Relaxed surfaces of ZrMoTi (P4/nmm)

Miller indices refer to the conventional cell with roughly a = 3.3 Å, c = 10.1 Å. A slab's termination, or an adsorbate's site, needn't be the most stable one. Unless it was free, the lattice is the bulk crystal's, which may come from another functional.

A (001) slab (4 Mo, 4 Ti and 4 Zr atoms, net moment 3.4 μB), relaxed in r2SCAN:
12
Lattice="3.3089 0 0 0 3.3089 0 0 0 32.9783" pbc="T T F"
Zr 2.482 2.482 7.544
Mo 0.827 0.827 9.086
Ti 2.482 2.482 10.507
Ti 0.827 0.827 12.324
Mo 2.482 2.482 13.701
Zr 0.827 0.827 15.351
Zr 2.482 2.482 17.628
Mo 0.827 0.827 19.278
Ti 2.482 2.482 20.654
Ti 0.827 0.827 22.471
Mo 2.482 2.482 23.893
Zr 0.827 0.827 25.434

A (001) slab with Mo2Ti4 beyond the crystal's formula (8 Mo, 10 Ti and 6 Zr atoms, net moment 6.5 μB), relaxed in r2SCAN:
24
Lattice="4.6794 0 0 0 4.6794 0 0 0 32.9783" pbc="T T F"
Zr 3.51 0 7.521
Ti 1.17 2.34 7.768
Mo 1.17 0 9.077
Mo 3.51 2.34 9.077
Ti 3.51 0 10.506
Ti 1.17 2.34 10.528
Ti 1.17 0 12.323
Ti 3.51 2.34 12.322
Mo 3.51 0 13.711
Mo 1.17 2.34 13.685
Zr 1.17 0 15.348
Zr 3.51 2.34 15.351
Zr 3.51 0 17.627
Zr 1.17 2.34 17.631
Mo 1.17 0 19.293
Mo 3.51 2.34 19.267
Ti 3.51 0 20.656
Ti 1.17 2.34 20.656
Ti 1.17 0 22.451
Ti 3.51 2.34 22.472
Mo 3.51 0 23.902
Mo 1.17 2.34 23.902
Ti 1.17 0 25.21
Zr 3.51 2.34 25.457

A (001) slab with Mo2Zr4 beyond the crystal's formula (8 Mo, 6 Ti and 10 Zr atoms, net moment 6.2 μB), relaxed in r2SCAN:
24
Lattice="4.6794 0 0 0 4.6794 0 0 0 33.4202" pbc="T T F"
Zr 3.51 2.34 7.292
Ti 1.17 0 7.543
Mo 3.51 0 8.826
Mo 1.17 2.34 8.826
Zr 1.17 0 10.506
Zr 3.51 2.34 10.474
Zr 3.51 0 12.776
Zr 1.17 2.34 12.775
Mo 1.17 0 14.417
Mo 3.51 2.34 14.447
Ti 3.51 0 15.802
Ti 1.17 2.34 15.798
Ti 1.17 0 17.622
Ti 3.51 2.34 17.618
Mo 3.51 0 18.973
Mo 1.17 2.34 19.003
Zr 1.17 0 20.645
Zr 3.51 2.34 20.645
Zr 3.51 0 22.946
Zr 1.17 2.34 22.914
Mo 1.17 0 24.595
Mo 3.51 2.34 24.594
Ti 1.17 2.34 25.877
Zr 3.51 0 26.129
